Relaxed structures from a DFT study of C on Se's site in free-standing monolayer SnSe (puckered)

They can include metastable forms and reference structures, such as a clean host or a free molecule. Learned potentials proposed many of the starting structures, and made any amorphous part.

A slab (CSe49Sn50, charge +1, net moment 1 μB), relaxed in r2SCAN+rVV10:
100
Lattice="20.8404 0 0 0 22.4615 0 0 0 19" pbc="T T F"
Sn 0.286 0.33 7.639
Sn 8.366 0.011 8.324
Sn 4.313 0.088 8.255
Sn 20.779 4.501 8.34
Sn 16.686 9.005 8.336
Sn 20.833 9.016 8.347
Sn 12.456 13.409 8.303
Sn 0.001 13.508 8.319
Sn 4.144 13.548 8.328
Sn 8.275 13.538 8.338
Sn 16.696 13.495 8.334
Sn 4.177 18.037 8.332
Sn 8.349 17.968 8.285
Sn 12.488 18.009 8.313
Sn 20.824 18.077 8.298
Se 2.167 20.757 8.254
Sn 12.493 0.066 8.372
Sn 16.566 0.166 8.379
Se 18.702 2.65 8.391
Sn 4.296 4.617 8.386
Sn 8.426 4.603 8.383
Sn 12.525 4.552 8.379
Sn 16.689 4.567 8.362
Sn 4.103 9.009 8.362
Sn 8.355 9.018 8.395
Sn 12.55 9.064 8.382
Sn 16.642 17.951 8.385
Se 10.341 11.511 8.542
Se 6.272 16.098 8.507
Se 14.591 16.108 8.547
Se 2.017 16.198 8.538
Se 1.88 2.456 8.628
Se 10.456 2.691 8.615
Se 14.609 2.656 8.561
Se 6.343 2.759 8.583
Se 6.116 6.997 8.591
Se 2.063 7.135 8.608
Se 18.764 7.131 8.599
Se 10.446 7.193 8.606
Se 14.601 7.152 8.627
Se 2.081 11.639 8.58
Se 14.605 11.632 8.578
Se 18.76 11.623 8.584
Se 6.211 11.667 8.584
Se 10.457 16.123 8.55
Se 18.769 16.164 8.598
Se 6.286 20.614 8.572
Se 10.444 20.62 8.573
Se 14.595 20.674 8.599
Se 18.835 20.911 8.744
C 20.085 22.184 9.565
Sn 1.042 21.23 10.637
Sn 19.318 1.462 10.783
Se 4.273 0.484 10.937
Se 0.011 18.66 10.944
Se 8.385 0.405 10.985
Se 12.543 0.437 11.04
Se 16.735 0.476 11.03
Se 12.541 4.912 11.044
Se 16.698 4.854 11.033
Se 20.796 4.87 11.006
Se 0.006 9.388 11.019
Se 4.151 9.409 11.02
Se 12.497 9.434 11.047
Se 16.682 9.396 11.003
Se 12.466 13.803 10.963
Se 8.33 13.875 10.983
Se 16.684 13.895 11.013
Se 20.833 13.882 10.984
Se 4.111 13.977 10.994
Se 4.199 18.286 10.976
Se 8.361 18.343 10.962
Se 12.516 18.39 10.985
Se 3.997 4.694 11.066
Se 8.383 4.989 11.061
Se 8.218 9.304 11.061
Se 16.594 18.321 11.06
Sn 10.371 11.288 11.225
Sn 10.36 15.712 11.223
Sn 14.537 15.694 11.223
Sn 2.062 15.844 11.211
Sn 6.126 15.959 11.207
Sn 6.196 20.142 11.246
Sn 10.406 20.242 11.246
Sn 2.268 2.347 11.279
Sn 6.348 2.293 11.256
Sn 10.454 2.272 11.29
Sn 14.657 2.377 11.26
Sn 1.988 6.71 11.28
Sn 18.759 6.741 11.28
Sn 6.304 6.803 11.263
Sn 10.503 6.826 11.291
Sn 14.669 6.756 11.303
Sn 2.065 11.284 11.255
Sn 6.193 11.292 11.253
Sn 14.608 11.266 11.263
Sn 18.771 11.26 11.258
Sn 18.768 15.734 11.259
Sn 14.529 20.283 11.27
Sn 18.559 20.182 11.361

A slab (CSe49Sn50, charge +1, net moment 1 μB), relaxed in r2SCAN+rVV10:
100
Lattice="20.8404 0 0 0 22.4615 0 0 0 19" pbc="T T F"
Se 2.165 2.745 7.688
Sn 20.657 22.4 7.946
Sn 4.305 4.678 8.026
Sn 4.219 0.038 8.076
Sn 16.55 22.432 8.085
Sn 8.319 0.03 8.246
Sn 8.418 4.549 8.188
Sn 20.785 4.519 8.225
Sn 20.816 18 8.193
Se 2.082 20.654 8.2
Sn 12.464 22.456 8.234
Sn 12.53 4.534 8.262
Sn 0.008 9.034 8.317
Sn 4.161 9.055 8.299
Sn 8.375 9.095 8.312
Sn 4.143 13.533 8.343
Sn 20.831 13.508 8.347
Sn 8.351 17.906 8.337
Sn 4.149 17.987 8.34
Sn 12.468 17.96 8.338
Sn 16.63 17.963 8.296
Se 6.28 2.715 8.358
Sn 16.713 4.506 8.361
Sn 16.678 8.995 8.408
Sn 12.508 9.055 8.383
Sn 8.293 13.527 8.414
Sn 12.531 13.466 8.43
Sn 16.693 13.5 8.388
Se 18.645 20.568 8.398
Se 10.443 2.647 8.471
Se 14.607 2.682 8.522
Se 2.054 7.125 8.454
Se 6.294 7.214 8.469
Se 14.516 20.535 8.473
Se 10.378 20.631 8.543
Se 18.778 2.608 8.573
Se 18.835 7.086 8.59
Se 10.424 7.184 8.585
Se 14.592 7.157 8.596
Se 2.082 11.641 8.592
Se 6.187 11.623 8.624
Se 10.449 11.639 8.613
Se 18.731 11.629 8.627
Se 10.424 16.01 8.636
Se 2.025 16.132 8.555
Se 6.279 16.074 8.558
Se 14.552 16.115 8.639
Se 18.754 16.128 8.569
Se 6.204 20.637 8.557
Se 14.674 11.545 8.659
C 0.132 0.426 10.127
Sn 1.684 1.949 10.065
Se 16.655 0.313 10.732
Se 4.238 4.893 10.72
Sn 1.393 21.054 10.735
Se 3.871 0.707 10.765
Se 20.83 18.643 10.823
Se 12.512 0.404 10.899
Se 8.275 0.486 10.893
Se 0.572 4.173 10.916
Se 8.323 4.851 10.877
Se 12.488 4.86 10.941
Sn 6.294 2.467 11.038
Se 16.677 4.931 11.025
Se 4.111 9.282 10.987
Se 0.029 9.414 10.991
Se 8.305 9.404 10.993
Se 20.817 13.859 11.012
Se 4.107 13.969 11.009
Se 4.168 18.295 10.982
Se 8.319 18.376 11
Se 12.449 18.41 10.986
Se 16.646 18.403 10.969
Sn 19.241 1.618 11.095
Sn 2.17 6.63 11.085
Sn 6.267 6.777 11.128
Se 16.797 9.219 11.119
Se 12.482 9.399 11.065
Se 8.299 13.831 11.073
Se 12.563 13.792 11.112
Se 16.691 13.939 11.057
Sn 18.613 20.288 11.094
Sn 14.648 2.215 11.172
Sn 10.418 2.278 11.151
Sn 10.431 6.723 11.232
Sn 18.563 6.933 11.241
Sn 2.048 15.818 11.234
Sn 18.774 15.776 11.243
Sn 6.165 20.139 11.221
Sn 10.392 20.279 11.223
Sn 14.542 20.305 11.171
Sn 14.552 6.734 11.265
Sn 6.202 11.215 11.278
Sn 14.53 11.223 11.309
Sn 2.095 11.257 11.26
Sn 10.347 11.314 11.287
Sn 18.83 11.263 11.296
Sn 10.373 15.649 11.31
Sn 14.58 15.755 11.312
Sn 6.109 15.923 11.254

A slab (CSe49Sn50, charge +2), relaxed in HSE06:
100
Lattice="20.9809 0 0 0 22.5508 0 0 0 19" pbc="T T F"
Sn 20.427 0.395 7.625
Sn 4.522 0.212 8.287
Sn 4.196 18.046 8.339
Sn 20.964 18.04 8.263
Sn 8.458 0.038 8.419
Sn 12.553 0.041 8.433
Sn 16.649 0.105 8.406
Se 1.977 2.224 8.401
Sn 0.041 4.457 8.403
Sn 16.87 9.015 8.42
Sn 0.016 9.055 8.404
Sn 4.154 9.065 8.41
Sn 8.406 13.532 8.414
Sn 12.62 13.544 8.423
Sn 16.795 13.545 8.378
Sn 20.979 13.528 8.354
Sn 4.183 13.555 8.375
Sn 8.417 18.087 8.406
Sn 12.593 18.076 8.423
Sn 16.777 18.117 8.377
Sn 8.478 4.625 8.47
Sn 12.514 4.614 8.452
Sn 16.617 4.671 8.457
Sn 8.369 9.085 8.466
Sn 12.594 9.072 8.48
Se 18.895 16.229 8.547
Se 2.042 21.357 8.5
Sn 4.373 4.737 8.554
Se 18.934 7.114 8.621
Se 10.519 11.598 8.617
Se 2.098 11.666 8.604
Se 6.312 11.708 8.632
Se 14.7 11.673 8.632
Se 18.877 11.671 8.616
Se 2.095 16.191 8.558
Se 6.251 16.226 8.601
Se 10.503 16.205 8.64
Se 14.715 16.23 8.638
Se 6.36 20.7 8.601
Se 10.488 20.7 8.647
Se 18.82 20.898 8.607
Se 18.961 2.612 8.666
Se 10.491 2.696 8.708
Se 6.342 2.804 8.663
Se 14.598 2.774 8.671
Se 6.195 7.075 8.651
Se 14.777 7.078 8.666
Se 2.106 7.207 8.66
Se 10.475 7.26 8.681
Se 14.661 20.73 8.661
C 1.123 0.464 9.101
Se 0.033 18.555 10.907
Se 4.27 0.452 10.977
Sn 1.699 1.496 11.011
Se 0 13.949 11.021
Se 4.18 13.948 11.047
Se 16.815 13.971 11.048
Se 4.054 18.617 10.988
Se 8.358 0.434 11.091
Se 12.548 0.4 11.107
Se 16.684 0.558 11.082
Se 0.079 4.87 11.05
Se 8.388 4.971 11.145
Se 12.537 5.028 11.135
Se 8.357 9.446 11.123
Se 16.827 9.414 11.08
Se 20.977 9.428 11.078
Se 4.196 9.453 11.08
Se 12.594 13.931 11.087
Se 8.394 13.952 11.081
Se 8.362 18.445 11.076
Se 12.598 18.464 11.101
Se 16.864 18.54 11.06
Sn 2.058 20.449 11.106
Se 16.918 4.782 11.155
Se 4.179 4.903 11.2
Se 12.673 9.379 11.157
Sn 2.075 15.821 11.241
Sn 18.904 15.837 11.231
Sn 18.899 20.39 11.244
Sn 14.55 2.343 11.348
Sn 6.285 2.375 11.345
Sn 18.617 2.534 11.339
Sn 2.094 6.801 11.336
Sn 19.015 6.755 11.297
Sn 14.574 6.884 11.336
Sn 2.088 11.313 11.286
Sn 6.246 11.347 11.312
Sn 10.487 11.282 11.295
Sn 14.776 11.31 11.305
Sn 18.904 11.308 11.298
Sn 6.294 15.796 11.278
Sn 10.506 15.838 11.308
Sn 14.692 15.804 11.302
Sn 10.47 20.305 11.328
Sn 6.286 20.384 11.275
Sn 14.667 20.35 11.332
Sn 10.447 2.271 11.373
Sn 6.246 6.797 11.369
Sn 10.427 6.876 11.375

A slab (CSe49Sn50, charge +1, net moment 1 μB), relaxed in HSE06:
100
Lattice="20.9809 0 0 0 22.5508 0 0 0 19" pbc="T T F"
Sn 0.299 0.362 7.627
Se 2.165 20.865 8.243
Sn 4.339 0.111 8.324
Sn 12.554 13.463 8.344
Sn 20.969 18.135 8.32
Sn 8.416 0.011 8.386
Sn 12.572 0.072 8.419
Sn 16.662 0.188 8.437
Se 18.831 2.668 8.403
Sn 20.915 4.522 8.359
Sn 8.485 4.617 8.417
Sn 12.609 4.555 8.41
Sn 16.806 4.587 8.385
Sn 4.353 4.662 8.417
Sn 4.135 9.045 8.389
Sn 16.801 9.035 8.355
Sn 8.449 9.066 8.42
Sn 12.645 9.095 8.396
Sn 20.979 9.055 8.375
Sn 16.814 13.549 8.369
Sn 0.003 13.558 8.359
Sn 4.178 13.605 8.378
Sn 8.339 13.589 8.379
Sn 8.41 18.049 8.354
Sn 16.745 18.007 8.423
Sn 4.226 18.1 8.406
Sn 12.567 18.091 8.373
Se 14.723 2.656 8.545
Se 10.422 11.552 8.518
Se 6.323 16.166 8.517
Se 2.032 16.268 8.547
Se 1.886 2.471 8.622
Se 10.524 2.695 8.608
Se 6.386 2.773 8.582
Se 6.164 7.022 8.573
Se 2.081 7.173 8.585
Se 10.526 7.218 8.577
Se 14.703 7.175 8.592
Se 18.895 7.162 8.568
Se 2.1 11.689 8.565
Se 6.257 11.722 8.575
Se 14.708 11.682 8.552
Se 18.887 11.672 8.565
Se 10.529 16.199 8.556
Se 14.686 16.172 8.554
Se 18.892 16.226 8.588
Se 6.313 20.704 8.596
Se 10.511 20.707 8.58
Se 14.694 20.773 8.602
Se 18.976 21.023 8.755
C 20.197 22.307 9.533
Sn 1.017 21.315 10.596
Sn 19.446 1.48 10.79
Se 8.434 0.414 11.042
Se 4.276 0.507 10.999
Se 20.938 4.909 11.022
Se 0.006 9.424 11.047
Se 16.796 9.424 11.021
Se 4.184 9.451 11.046
Se 12.557 13.846 11.006
Se 8.415 13.909 11.019
Se 16.796 13.946 11.05
Se 20.967 13.931 11.024
Se 4.134 14.031 11.043
Se 8.421 18.421 11.03
Se 12.603 18.474 11.042
Se 20.974 18.758 10.959
Se 12.63 0.448 11.086
Se 16.864 0.488 11.08
Se 4.022 4.72 11.094
Se 12.633 4.924 11.069
Se 16.798 4.898 11.052
Se 8.448 5.019 11.093
Se 8.283 9.335 11.085
Se 12.59 9.47 11.06
Se 4.273 18.312 11.052
Se 16.707 18.401 11.099
Sn 14.757 2.396 11.245
Sn 18.882 6.784 11.248
Sn 6.391 6.873 11.241
Sn 2.079 11.326 11.238
Sn 6.24 11.33 11.239
Sn 10.462 11.341 11.199
Sn 14.709 11.299 11.235
Sn 18.896 11.297 11.237
Sn 14.639 15.743 11.226
Sn 10.435 15.759 11.225
Sn 18.889 15.787 11.248
Sn 2.073 15.891 11.218
Sn 6.17 16.014 11.22
Sn 6.38 2.311 11.255
Sn 10.523 2.285 11.282
Sn 2.291 2.419 11.278
Sn 2.002 6.747 11.255
Sn 10.583 6.849 11.262
Sn 14.763 6.797 11.268
Sn 6.251 20.216 11.268
Sn 10.478 20.332 11.252
Sn 14.616 20.375 11.27
Sn 18.658 20.265 11.373

A slab (CSe49Sn50, charge +1, net moment 1 μB), relaxed in HSE06:
100
Lattice="20.9809 0 0 0 22.5508 0 0 0 19" pbc="T T F"
Sn 20.519 0.23 7.628
Sn 0.067 4.547 8.335
Sn 12.534 0.035 8.435
Sn 4.312 0.103 8.367
Sn 16.66 0.109 8.375
Se 2.138 2.739 8.394
Sn 8.346 4.537 8.441
Sn 4.177 4.587 8.381
Sn 0.007 9.072 8.439
Sn 4.195 9.068 8.44
Sn 20.97 13.549 8.443
Sn 20.97 18.024 8.366
Sn 16.779 18.116 8.425
Se 18.758 20.786 8.443
Sn 8.393 0.05 8.46
Sn 12.486 4.61 8.472
Sn 16.657 4.629 8.463
Sn 12.572 9.018 8.524
Sn 8.348 9.104 8.491
Sn 16.828 9.059 8.472
Sn 8.449 13.514 8.497
Sn 4.19 13.564 8.469
Sn 12.629 13.588 8.509
Sn 16.772 13.563 8.469
Sn 4.235 18.003 8.5
Sn 8.418 18.101 8.473
Sn 12.592 18.099 8.494
Se 19.099 2.482 8.641
Se 6.261 2.651 8.603
Se 14.607 2.77 8.64
Se 2.107 7.194 8.622
Se 18.882 7.215 8.647
Se 2.114 16.16 8.632
Se 18.872 16.206 8.628
Se 6.298 20.718 8.639
Se 14.651 20.733 8.649
Se 10.449 2.687 8.675
Se 14.806 7.021 8.663
Se 6.302 7.223 8.683
Se 10.466 7.215 8.677
Se 10.591 11.619 8.698
Se 2.095 11.697 8.666
Se 6.328 11.701 8.673
Se 14.67 11.701 8.71
Se 18.865 11.679 8.66
Se 6.299 16.183 8.675
Se 10.489 16.227 8.702
Se 14.708 16.236 8.71
Se 10.474 20.7 8.668
Se 2 20.932 8.673
C 0.924 22.398 9.288
Sn 1.52 1.417 10.726
Se 4.105 0.417 11.023
Se 0.041 4.914 11.014
Se 20.977 18.47 11.016
Se 8.328 0.428 11.126
Se 12.548 0.426 11.099
Se 16.726 0.521 11.052
Se 16.974 4.716 11.14
Se 4.183 4.895 11.058
Se 8.335 4.902 11.109
Se 0.001 9.421 11.114
Se 4.193 9.448 11.112
Se 16.788 9.44 11.14
Se 4.201 13.942 11.142
Se 16.79 13.949 11.136
Se 20.964 13.948 11.11
Se 8.361 18.494 11.136
Se 16.894 18.611 11.09
Sn 18.949 20.459 11.107
Se 12.532 4.984 11.155
Se 12.691 9.292 11.197
Se 8.406 9.467 11.17
Se 8.442 13.91 11.16
Se 12.606 13.999 11.177
Se 4.167 18.455 11.161
Se 12.604 18.49 11.16
Sn 6.164 2.34 11.282
Sn 10.412 2.281 11.341
Sn 14.601 2.328 11.31
Sn 18.741 2.473 11.292
Sn 2.102 6.77 11.291
Sn 6.212 6.764 11.346
Sn 14.581 6.841 11.328
Sn 18.994 6.754 11.307
Sn 2.089 11.297 11.334
Sn 6.267 11.326 11.347
Sn 18.893 11.306 11.333
Sn 2.078 15.807 11.31
Sn 18.881 15.832 11.307
Sn 2.113 20.274 11.305
Sn 6.29 20.387 11.315
Sn 10.478 20.354 11.346
Sn 14.689 20.399 11.323
Sn 10.385 6.809 11.35
Sn 10.508 11.259 11.359
Sn 14.738 11.294 11.372
Sn 6.323 15.77 11.35
Sn 14.7 15.841 11.37
Sn 10.515 15.857 11.368

A slab (CSe49Sn50), relaxed in HSE06:
100
Lattice="20.9809 0 0 0 22.5508 0 0 0 19" pbc="T T F"
Sn 0.238 0.224 7.695
Sn 16.694 0.081 8.241
Sn 4.305 0.034 8.292
Sn 12.586 0.036 8.341
Se 18.832 2.654 8.295
Sn 20.934 4.44 8.267
Sn 8.503 4.624 8.338
Sn 12.61 4.556 8.309
Sn 16.804 4.555 8.278
Sn 16.821 9.03 8.31
Se 2.184 20.793 8.328
Sn 8.403 22.545 8.348
Sn 4.365 4.676 8.381
Sn 4.135 9.042 8.369
Sn 0.002 9.059 8.352
Sn 12.669 9.13 8.352
Sn 8.493 9.15 8.402
Sn 12.571 13.479 8.353
Sn 0.012 13.585 8.374
Sn 4.166 13.637 8.409
Sn 8.313 13.619 8.392
Sn 16.838 13.584 8.368
Sn 8.4 18.031 8.361
Sn 16.732 17.996 8.425
Sn 4.202 18.119 8.434
Sn 12.552 18.073 8.353
Sn 20.979 18.18 8.36
Se 10.521 2.681 8.543
Se 14.673 2.681 8.484
Se 6.41 2.804 8.517
Se 6.129 6.996 8.531
Se 14.71 7.193 8.531
Se 18.907 7.157 8.503
Se 10.536 7.292 8.535
Se 10.394 11.541 8.488
Se 14.732 11.716 8.525
Se 14.653 16.14 8.526
Se 6.318 16.154 8.537
Se 10.499 20.694 8.533
Se 14.677 20.702 8.534
Se 1.855 2.366 8.582
Se 2.081 7.195 8.552
Se 2.098 11.705 8.567
Se 18.898 11.7 8.557
Se 6.239 11.752 8.588
Se 10.521 16.176 8.559
Se 18.896 16.241 8.582
Se 2.037 16.276 8.586
Se 6.325 20.66 8.581
Se 18.915 20.895 8.698
C 20.176 22.146 9.597
Sn 19.418 1.406 10.68
Sn 0.986 21.317 10.716
Se 16.815 0.451 10.891
Se 16.798 4.878 10.949
Se 20.935 4.866 10.933
Se 8.439 0.42 10.996
Se 12.629 0.428 11.002
Se 4.344 0.508 10.953
Se 12.624 4.943 10.971
Se 8.48 5.044 11.012
Se -0.001 9.422 11.023
Se 4.177 9.447 11.027
Se 16.812 9.416 10.974
Se 12.619 9.495 11.017
Se 12.543 13.808 11.01
Se 8.422 13.903 11.032
Se 20.965 13.947 11.035
Se 16.799 13.972 11.045
Se 8.434 18.415 11.029
Se 12.588 18.479 11.013
Se 20.957 18.725 11.006
Se 3.997 4.679 11.052
Se 8.258 9.329 11.065
Se 4.13 14.037 11.074
Se 4.286 18.31 11.079
Se 16.667 18.348 11.088
Sn 2.281 2.33 11.224
Sn 6.392 2.334 11.187
Sn 10.538 2.277 11.205
Sn 14.772 2.361 11.155
Sn 1.994 6.689 11.207
Sn 18.892 6.735 11.17
Sn 14.772 6.777 11.193
Sn 6.409 6.879 11.187
Sn 10.605 6.869 11.205
Sn 2.074 11.315 11.228
Sn 6.228 11.323 11.242
Sn 14.74 11.305 11.201
Sn 18.901 11.289 11.219
Sn 10.485 11.361 11.166
Sn 10.437 15.747 11.226
Sn 14.646 15.753 11.2
Sn 18.894 15.823 11.24
Sn 2.068 15.898 11.249
Sn 6.164 16.019 11.237
Sn 10.483 20.34 11.206
Sn 14.63 20.357 11.204
Sn 6.264 20.217 11.254
Sn 18.672 20.259 11.305

A slab (CSe49Sn50, charge -1, net moment 1 μB), relaxed in r2SCAN+rVV10:
100
Lattice="20.8404 0 0 0 22.4615 0 0 0 19" pbc="T T F"
Sn 8.321 0.03 8.043
Sn 12.489 0.051 8.029
Sn 16.643 0.051 7.975
Sn 4.163 4.533 8.025
Sn 20.83 4.452 8.029
Sn 12.514 13.481 8.043
Sn 8.342 17.966 8.017
Sn 12.496 17.999 8.029
Sn 16.66 18.002 8.015
Sn 20.828 18.063 8.018
Sn 4.188 22.448 7.975
Sn 16.773 4.44 8.143
Sn 8.326 4.531 8.061
Sn 12.527 4.548 8.082
Sn 0.011 9.012 8.086
Sn 4.157 9.027 8.08
Sn 8.341 9.041 8.083
Sn 12.531 9.006 8.087
Sn 16.69 8.997 8.084
Sn 0.001 13.53 8.066
Sn 8.334 13.533 8.066
Sn 16.684 13.504 8.063
Sn 4.162 13.557 8.082
Sn 4.155 18.028 8.104
Sn 20.821 0.036 8.155
Se 2.11 2.657 8.198
Se 14.563 20.635 8.242
Se 18.731 20.658 8.219
Se 6.248 2.661 8.282
Se 10.425 2.685 8.294
Se 14.614 2.67 8.31
Se 2.083 7.144 8.333
Se 14.626 7.117 8.337
Se 18.779 7.148 8.338
Se 6.259 7.18 8.322
Se 10.424 7.16 8.33
Se 10.447 11.622 8.286
Se 14.619 11.628 8.321
Se 18.764 11.644 8.319
Se 2.085 11.672 8.324
Se 6.226 11.674 8.319
Se 6.273 16.111 8.269
Se 10.442 16.107 8.277
Se 14.593 16.142 8.285
Se 2.037 16.172 8.295
Se 18.753 16.16 8.274
Se 2.083 20.634 8.298
Se 6.273 20.592 8.26
Se 10.42 20.646 8.274
Se 18.841 2.548 8.466
C 0.209 0.442 10.289
Se 4.159 0.342 10.626
Se 16.692 0.34 10.633
Se 8.322 0.43 10.697
Se 12.513 0.431 10.691
Se 0.017 4.834 10.692
Se 4.172 4.881 10.688
Se 8.327 4.901 10.725
Se 12.518 4.898 10.745
Se 0.014 9.413 10.745
Se 4.166 9.419 10.738
Se 8.33 9.438 10.738
Se 12.51 9.399 10.739
Se 16.692 9.383 10.745
Se 8.35 13.875 10.704
Se 12.522 13.883 10.701
Se 16.683 13.923 10.72
Se 20.822 13.92 10.721
Se 4.13 13.981 10.738
Se 4.211 18.285 10.741
Se 8.358 18.367 10.674
Se 12.5 18.401 10.68
Se 16.639 18.412 10.681
Se 20.785 18.544 10.656
Sn 1.843 2.002 10.816
Se 16.71 4.859 10.784
Sn 6.183 2.26 10.942
Sn 10.387 15.73 10.947
Sn 14.571 15.758 10.95
Sn 18.758 15.802 10.939
Sn 6.176 20.176 10.935
Sn 10.409 20.249 10.936
Sn 14.567 20.311 10.917
Sn 18.656 20.265 10.892
Sn 1.419 21.034 10.891
Sn 19.282 1.657 11.025
Sn 14.669 2.247 10.963
Sn 10.404 2.282 10.954
Sn 2.075 6.698 10.988
Sn 14.645 6.739 11.002
Sn 18.793 6.706 10.994
Sn 6.218 6.755 10.978
Sn 10.429 6.76 10.988
Sn 14.596 11.242 10.985
Sn 2.085 11.285 10.985
Sn 6.252 11.306 10.981
Sn 10.407 11.319 10.958
Sn 18.768 11.268 10.983
Sn 2.057 15.843 10.959
Sn 6.145 15.947 10.96

A slab (CSe49Sn50, charge -1, net moment 1 μB), relaxed in r2SCAN+rVV10:
100
Lattice="20.8404 0 0 0 22.4615 0 0 0 19" pbc="T T F"
Sn 8.324 0.018 8.036
Sn 12.486 0.043 8.026
Sn 16.633 0.042 7.963
Sn 20.833 4.447 8.019
Sn 4.168 4.538 8.026
Sn 8.349 17.952 8.033
Sn 16.657 17.992 8.036
Sn 20.824 18.054 8.03
Sn 4.193 22.433 7.963
Sn 20.818 0.032 8.133
Sn 8.327 4.538 8.07
Sn 16.764 4.454 8.15
Sn 12.521 4.556 8.092
Sn 0.007 9.013 8.124
Sn 4.154 9.034 8.118
Sn 12.528 9.022 8.133
Sn 16.695 8.996 8.128
Sn 8.338 9.053 8.124
Sn 8.326 13.534 8.121
Sn 12.518 13.475 8.096
Sn 16.684 13.5 8.109
Sn 20.838 13.526 8.108
Sn 4.154 13.556 8.122
Sn 4.15 18.021 8.108
Sn 12.495 17.981 8.051
Se 2.118 2.658 8.186
Se 14.557 20.626 8.246
Se 18.723 20.651 8.211
Se 6.249 2.666 8.279
Se 10.424 2.689 8.293
Se 14.608 2.678 8.311
Se 6.257 7.188 8.347
Se 10.445 11.621 8.338
Se 6.273 16.105 8.285
Se 10.447 16.086 8.314
Se 14.593 16.13 8.322
Se 2.032 16.166 8.318
Se 18.75 16.153 8.304
Se 2.085 20.626 8.285
Se 6.281 20.577 8.256
Se 10.421 20.636 8.276
Se 18.834 2.553 8.446
Se 2.079 7.149 8.359
Se 14.623 7.125 8.368
Se 18.784 7.14 8.373
Se 10.421 7.174 8.36
Se 14.624 11.62 8.376
Se 18.76 11.642 8.369
Se 2.081 11.669 8.369
Se 6.219 11.673 8.368
C 0.212 0.449 10.265
Se 4.161 0.334 10.611
Se 16.693 0.345 10.619
Se 8.319 0.423 10.688
Se 12.51 0.428 10.686
Se 0.026 4.799 10.687
Se 4.172 4.869 10.694
Se 8.325 4.891 10.737
Se 4.205 18.294 10.742
Se 8.363 18.367 10.686
Se 12.502 18.408 10.697
Se 16.642 18.424 10.698
Se 20.788 18.556 10.664
Sn 1.844 2 10.803
Se 16.708 4.844 10.796
Se 12.515 4.89 10.759
Se 0.014 9.408 10.786
Se 4.159 9.408 10.779
Se 8.324 9.433 10.784
Se 12.511 9.393 10.79
Se 16.7 9.369 10.792
Se 8.341 13.884 10.76
Se 12.526 13.878 10.754
Se 16.686 13.929 10.766
Se 20.821 13.925 10.761
Se 4.126 13.991 10.776
Sn 6.181 2.253 10.938
Sn 6.181 20.18 10.935
Sn 10.409 20.254 10.943
Sn 14.566 20.322 10.924
Sn 18.658 20.28 10.888
Sn 1.422 21.041 10.873
Sn 19.282 1.664 11.005
Sn 14.665 2.243 10.962
Sn 10.398 2.276 10.951
Sn 2.075 6.673 11.007
Sn 6.217 6.743 10.999
Sn 10.425 6.75 11.013
Sn 14.642 6.727 11.027
Sn 18.804 6.667 11.021
Sn 14.603 11.228 11.037
Sn 2.081 11.278 11.028
Sn 6.241 11.294 11.026
Sn 10.404 11.311 11.006
Sn 18.771 11.258 11.031
Sn 10.391 15.73 10.986
Sn 14.575 15.758 10.989
Sn 18.762 15.808 10.972
Sn 2.056 15.854 10.986
Sn 6.144 15.952 10.977

A slab (CSe49Sn50, charge -1, net moment 1 μB), relaxed in r2SCAN+rVV10:
100
Lattice="20.8404 0 0 0 22.4615 0 0 0 19" pbc="T T F"
Sn 4.18 0.004 7.931
Sn 16.66 0.006 7.932
Sn 8.341 0.027 8.028
Sn 12.501 0.027 8.029
Sn 0 4.461 8.025
Sn 0 17.968 7.987
Sn 4.126 4.507 8.084
Sn 8.316 4.531 8.091
Sn 12.525 4.531 8.092
Sn 16.715 4.508 8.085
Sn 0.001 9.01 8.137
Sn 4.164 9.025 8.145
Sn 16.677 9.024 8.146
Sn 0 13.509 8.12
Sn 4.175 13.512 8.127
Sn 16.666 13.512 8.125
Sn 4.142 18.036 8.089
Sn 8.332 17.996 8.067
Sn 12.509 17.996 8.066
Sn 16.699 18.037 8.089
Sn 0.001 0.042 8.169
Sn 8.338 9.033 8.155
Sn 12.503 9.033 8.156
Sn 8.332 13.547 8.154
Sn 12.508 13.547 8.152
Se 2.07 20.615 8.157
Se 6.28 20.596 8.229
Se 14.56 20.595 8.23
Se 18.772 20.617 8.155
Se 2.096 2.654 8.323
Se 6.237 2.653 8.288
Se 10.42 2.682 8.297
Se 14.604 2.654 8.287
Se 18.744 2.656 8.32
Se 2.09 16.122 8.314
Se 10.42 16.108 8.339
Se 18.751 16.123 8.315
Se 10.421 20.625 8.285
Se 2.084 7.159 8.38
Se 6.262 7.182 8.386
Se 10.42 7.154 8.388
Se 14.579 7.181 8.388
Se 18.757 7.159 8.38
Se 2.086 11.653 8.387
Se 6.257 11.65 8.406
Se 10.42 11.698 8.411
Se 14.583 11.65 8.404
Se 18.754 11.652 8.386
Se 6.221 16.165 8.36
Se 14.62 16.166 8.358
C 20.838 0.638 10.239
Se 4.165 0.299 10.583
Se 16.674 0.298 10.585
Se 0 18.418 10.628
Se 8.327 0.412 10.687
Se 12.514 0.414 10.687
Se 0.001 4.818 10.697
Se 4.169 4.866 10.748
Se 16.674 4.865 10.749
Se 8.329 18.402 10.712
Se 12.512 18.4 10.711
Se 4.085 18.494 10.741
Se 16.758 18.496 10.741
Se 8.32 4.867 10.76
Se 12.521 4.866 10.761
Se 0 9.404 10.799
Se 4.165 9.399 10.81
Se 8.351 9.417 10.818
Se 12.49 9.417 10.818
Se 16.675 9.398 10.811
Se 0 13.921 10.776
Se 4.16 13.928 10.784
Se 16.68 13.928 10.781
Se 8.317 13.951 10.811
Se 12.525 13.952 10.81
Sn 1.978 20.399 10.824
Sn 18.866 20.403 10.821
Sn 1.71 1.863 10.927
Sn 19.127 1.866 10.926
Sn 6.167 2.217 10.937
Sn 14.676 2.219 10.937
Sn 6.194 20.323 10.916
Sn 14.649 20.324 10.918
Sn 10.421 2.267 10.955
Sn 2.064 6.672 11.029
Sn 6.214 6.723 11.04
Sn 10.421 6.717 11.036
Sn 14.628 6.721 11.042
Sn 18.778 6.672 11.03
Sn 2.081 11.261 11.05
Sn 18.759 11.261 11.049
Sn 2.078 15.801 10.986
Sn 6.239 15.813 11.024
Sn 10.421 15.834 11.012
Sn 14.601 15.815 11.022
Sn 18.762 15.8 10.987
Sn 10.421 20.248 10.954
Sn 6.25 11.264 11.063
Sn 10.42 11.287 11.069
Sn 14.59 11.265 11.061
